Relaxed crystal structures

Ag4Al5PS8 (I-4m2), no spin, relaxed in r2SCAN+rVV10:
{"group": "I-4m2", "cell": {"a": 11.5, "c": 5.687}, "sites": [["P", "2a", 0, 0, 0], ["Al", "8i", 0.1618, 0, 0.2634], ["Al", "2d", 0, 0.5, 0.75], ["S", "8i", 0.3302, 0, 0.0494], ["S", "8g", 0.3429, 0.3429, 0], ["Ag", "8h", 0.1611, 0.6611, 0.25]]}

Ag3Al5S9 (C2), relaxed in r2SCAN+rVV10:
{"group": "C2", "cell": {"a": 5.557, "b": 16.055, "c": 8.498, "beta": 108.92}, "sites": [["S", "2a", 0, 0, 0], ["Al", "4c", 0.3625, 0.0833, 0.177], ["Al", "4c", 0.1821, 0.919, 0.8262], ["Al", "2b", 0, 0.7428, 0.5], ["S", "4c", 0.2014, 0.1546, 0.345], ["S", "4c", 0.8796, 0.8323, 0.6704], ["S", "2a", 0, 0.3462, 0], ["S", "2a", 0, 0.6572, 0], ["S", "4c", 0.3101, 0.0078, 0.6725], ["Ag", "2b", 0, 0.418, 0.5], ["Ag", "4c", 0.141, 0.2462, 0.8199]]}

Ag6Al8S15 (F23), relaxed in r2SCAN+rVV10:
{"group": "F23", "cell": {"a": 14.007}, "sites": [["S", "4a", 0, 0, 0], ["S", "4d", 0.75, 0.75, 0.75], ["S", "4b", 0.5, 0.5, 0.5], ["S", "48h", 0.214, 0.1412, -0.0011], ["Al", "16e", 0.0954, 0.0954, 0.0954], ["Al", "16e", 0.8546, 0.8546, 0.8546], ["Ag", "24f", 0.325, 0, 0]]}

Ag3Al5S9 (Cc), relaxed in r2SCAN+rVV10:
{"group": "Cc", "cell": {"a": 12.631, "b": 11.348, "c": 11.085, "beta": 116.05}, "sites": [["S", "4a", 0, -0.0028, 0], ["S", "4a", 0.3326, -0.0018, 0.1875], ["S", "4a", 0.6728, 0.0196, 0.8517], ["S", "4a", 0.0197, 0.3289, 0.992], ["S", "4a", 0.0005, 0.6697, 0.9823], ["S", "4a", 0.1563, 0.174, 0.3136], ["S", "4a", 0.1528, 0.8478, 0.3267], ["S", "4a", 0.8451, 0.1611, 0.1706], ["S", "4a", 0.8246, 0.8486, 0.1794], ["Al", "4a", 0.168, 0.0071, 0.2182], ["Al", "4a", 0.8279, -0.0028, 0.0513], ["Al", "4a", -0.0073, 0.1698, 0.8629], ["Al", "4a", 0.0061, 0.8298, 0.8653], ["Al", "4a", 0.5069, 0.003, 0.3785], ["Ag", "4a", 0.1673, 0.6564, 0.2187], ["Ag", "4a", 0.8394, 0.3414, 0.0287], ["Ag", "4a", 0.8354, 0.6752, 0.049]]}

Ag3Al5S9 (P21), relaxed in r2SCAN+rVV10:
{"group": "P2_1", "cell": {"a": 11.689, "b": 6.29, "c": 11.203, "beta": 119.08}, "sites": [["S", "2a", 0.8874, 0.3726, 0.9452], ["S", "2a", 0.1818, 0.38, 0.9132], ["S", "2a", 0.1927, 0.3773, 0.2623], ["S", "2a", 0.5576, 0.3655, 0.2774], ["S", "2a", 0.2631, 0.3643, 0.6461], ["S", "2a", 0.5764, 0.4194, 0.9537], ["S", "2a", 0.5725, 0.419, 0.6238], ["S", "2a", 0.8822, 0.4207, 0.6004], ["S", "2a", 0.871, 0.3745, 0.2778], ["Al", "2a", 0.8907, -0.0151, 0.9501], ["Al", "2a", 0.2169, 0.0279, 0.925], ["Al", "2a", 0.2202, 0.0212, 0.2879], ["Al", "2a", 0.5401, 0.0115, 0.2677], ["Al", "2a", 0.2412, 0.0102, 0.622], ["Ag", "2a", 0.5881, 0.0203, 0.958], ["Ag", "2a", 0.5792, 0.0232, 0.6288], ["Ag", "2a", 0.9047, 0.0277, 0.5737]]}

AgAlS2 (Pna21), no spin, relaxed in r2SCAN+rVV10:
{"group": "Pna2_1", "cell": {"a": 6.559, "b": 7.971, "c": 6.44}, "sites": [["Al", "4a", 0.0709, 0.1255, 0], ["Ag", "4a", 0.0853, 0.6272, 0.0093], ["S", "4a", 0.0568, 0.1058, 0.3498], ["S", "4a", 0.0995, 0.6425, 0.4002]]}

Ag3Al5S9 (P1), relaxed in r2SCAN+rVV10:
{"group": "P1", "cell": {"a": 11.623, "b": 6.279, "c": 11.274, "alpha": 90.07, "beta": 118.98, "gamma": 89.62}, "sites": [["S", "1a", 0.889, 0.38, 0.944], ["S", "1a", 0.1107, 0.8828, 0.0498], ["S", "1a", 0.1915, 0.3874, 0.9246], ["S", "1a", 0.8171, 0.887, 0.0831], ["S", "1a", 0.204, 0.3889, 0.2621], ["S", "1a", 0.7855, 0.8841, 0.7314], ["S", "1a", 0.5515, 0.3746, 0.2758], ["S", "1a", 0.4523, 0.8782, 0.7043], ["S", "1a", 0.2696, 0.3726, 0.6254], ["S", "1a", 0.7369, 0.8725, 0.3452], ["S", "1a", 0.5736, 0.4282, 0.946], ["S", "1a", 0.4283, 0.9313, 0.044], ["S", "1a", 0.5809, 0.3681, 0.634], ["S", "1a", 0.4317, 0.9279, 0.381], ["S", "1a", 0.8675, 0.4211, 0.5901], ["S", "1a", 0.1157, 0.9353, 0.3934], ["S", "1a", 0.8661, 0.3775, 0.2703], ["S", "1a", 0.1258, 0.9295, 0.7143], ["Al", "1a", 0.884, -0.01, 0.9416], ["Al", "1a", 0.1079, 0.4976, 0.0517], ["Al", "1a", 0.2208, 0.0318, 0.9304], ["Al", "1a", 0.7804, 0.5352, 0.0692], ["Al", "1a", 0.2254, 0.0302, 0.287], ["Al", "1a", 0.7697, 0.5311, 0.7096], ["Al", "1a", 0.5375, 0.0177, 0.2676], ["Al", "1a", 0.4694, 0.5263, 0.7251], ["Al", "1a", 0.2512, 0.014, 0.6135], ["Al", "1a", 0.7513, 0.5181, 0.3664], ["Ag", "1a", 0.5831, 0.0255, 0.9395], ["Ag", "1a", 0.4223, 0.5336, 0.0431], ["Ag", "1a", 0.4415, 0.5342, 0.4044], ["Ag", "1a", 0.8777, 0.0185, 0.5763], ["Ag", "1a", 0.0889, 0.5403, 0.4017], ["Ag", "1a", 0.1003, 0.5341, 0.6732]]}

Ag3Al5S9 (Cc), relaxed in r2SCAN+rVV10:
{"group": "Cc", "cell": {"a": 11.293, "b": 20.382, "c": 6.275, "beta": 90.46}, "sites": [["S", "4a", 0, 0.9455, 0.38], ["S", "4a", 0.1657, 0.1007, 0.3869], ["S", "4a", 0.8386, 0.1058, 0.3834], ["S", "4a", -0.0182, 0.2705, 0.3756], ["S", "4a", 0.003, 0.6371, 0.3667], ["S", "4a", 0.3448, 0.2892, 0.3731], ["S", "4a", 0.6714, 0.2845, 0.4294], ["S", "4a", 0.1576, 0.4332, 0.4196], ["S", "4a", 0.841, 0.4356, 0.4228], ["Al", "4a", -0.0012, 0.9432, -0.0077], ["Al", "4a", 0.1736, 0.1132, 0.0302], ["Al", "4a", 0.8261, 0.1156, 0.0297], ["Al", "4a", -0.0002, 0.2626, 0.0228], ["Al", "4a", -0.0018, 0.6302, 0.0091], ["Ag", "4a", 0.6736, 0.2759, 0.0288], ["Ag", "4a", 0.1438, 0.4473, 0.019], ["Ag", "4a", 0.8707, 0.4465, 0.0262]]}

Ag3Al5S9 (P1), no spin, relaxed in r2SCAN+rVV10:
{"group": "P1", "cell": {"a": 11.671, "b": 6.282, "c": 11.26, "alpha": 90.14, "beta": 119.15, "gamma": 89.7}, "sites": [["S", "1a", 0.889, 0.38, 0.944], ["S", "1a", 0.1104, 0.881, 0.0566], ["S", "1a", 0.213, 0.3874, 0.9456], ["S", "1a", 0.8093, 0.8872, 0.0797], ["S", "1a", 0.1918, 0.3872, 0.2653], ["S", "1a", 0.8077, 0.883, 0.7386], ["S", "1a", 0.5431, 0.3668, 0.2526], ["S", "1a", 0.4461, 0.8826, 0.728], ["S", "1a", 0.2673, 0.3776, 0.6289], ["S", "1a", 0.7306, 0.8617, 0.3464], ["S", "1a", 0.5711, 0.4293, 0.9556], ["S", "1a", 0.4172, 0.869, 0.0508], ["S", "1a", 0.5701, 0.4307, 0.6221], ["S", "1a", 0.4264, 0.9242, 0.3761], ["S", "1a", 0.866, 0.4168, 0.5895], ["S", "1a", 0.1153, 0.9345, 0.3997], ["S", "1a", 0.8655, 0.3759, 0.2723], ["S", "1a", 0.1255, 0.9285, 0.7215], ["Al", "1a", 0.8887, 0.9923, 0.9504], ["Al", "1a", 0.112, 0.4932, 0.0541], ["Al", "1a", 0.2284, 0.0334, 0.9403], ["Al", "1a", 0.7764, 0.5343, 0.0704], ["Al", "1a", 0.2198, 0.0307, 0.2889], ["Al", "1a", 0.7773, 0.5286, 0.7147], ["Al", "1a", 0.532, 0.0134, 0.258], ["Al", "1a", 0.4667, 0.528, 0.7394], ["Al", "1a", 0.2449, 0.0211, 0.619], ["Al", "1a", 0.742, 0.5059, 0.3616], ["Ag", "1a", 0.5716, 0.0314, 0.9743], ["Ag", "1a", 0.5772, 0.0326, 0.624], ["Ag", "1a", 0.4252, 0.5248, 0.3646], ["Ag", "1a", 0.8871, 0.0201, 0.5634], ["Ag", "1a", 0.0821, 0.5447, 0.4127], ["Ag", "1a", 0.1047, 0.527, 0.6966]]}

Ag3Al5S9 (P1), relaxed in r2SCAN:
{"group": "P1", "cell": {"a": 11.699, "b": 6.302, "c": 11.323, "alpha": 89.7, "beta": 118.84, "gamma": 89.93}, "sites": [["S", "1a", 0.889, 0.38, 0.944], ["S", "1a", 0.1095, 0.8803, 0.0493], ["S", "1a", 0.1926, 0.3877, 0.9256], ["S", "1a", 0.8165, 0.8845, 0.0808], ["S", "1a", 0.2104, 0.3863, 0.2631], ["S", "1a", 0.7964, 0.8855, 0.7347], ["S", "1a", 0.5452, 0.3677, 0.2914], ["S", "1a", 0.4447, 0.8811, 0.7208], ["S", "1a", 0.2682, 0.3767, 0.6241], ["S", "1a", 0.729, 0.8646, 0.3424], ["S", "1a", 0.5724, 0.4308, 0.9458], ["S", "1a", 0.424, 0.926, 0.0438], ["S", "1a", 0.5712, 0.4279, 0.6148], ["S", "1a", 0.4179, 0.8726, 0.3595], ["S", "1a", 0.8682, 0.4213, 0.5904], ["S", "1a", 0.1194, 0.933, 0.3959], ["S", "1a", 0.8613, 0.3809, 0.2704], ["S", "1a", 0.1226, 0.932, 0.7147], ["Al", "1a", 0.8891, 0.9917, 0.9454], ["Al", "1a", 0.1111, 0.4924, 0.055], ["Al", "1a", 0.2192, 0.0329, 0.9308], ["Al", "1a", 0.7789, 0.5338, 0.0694], ["Al", "1a", 0.2284, 0.0325, 0.2889], ["Al", "1a", 0.7747, 0.53, 0.7121], ["Al", "1a", 0.532, 0.0158, 0.2668], ["Al", "1a", 0.4671, 0.5275, 0.7262], ["Al", "1a", 0.2445, 0.0209, 0.6129], ["Al", "1a", 0.7414, 0.5098, 0.3646], ["Ag", "1a", 0.5871, 0.031, 0.9564], ["Ag", "1a", 0.5557, 0.0322, 0.5889], ["Ag", "1a", 0.4296, 0.5242, 0.0599], ["Ag", "1a", 0.8781, 0.0216, 0.5631], ["Ag", "1a", 0.0879, 0.5348, 0.3918], ["Ag", "1a", 0.1001, 0.5364, 0.6725]]}
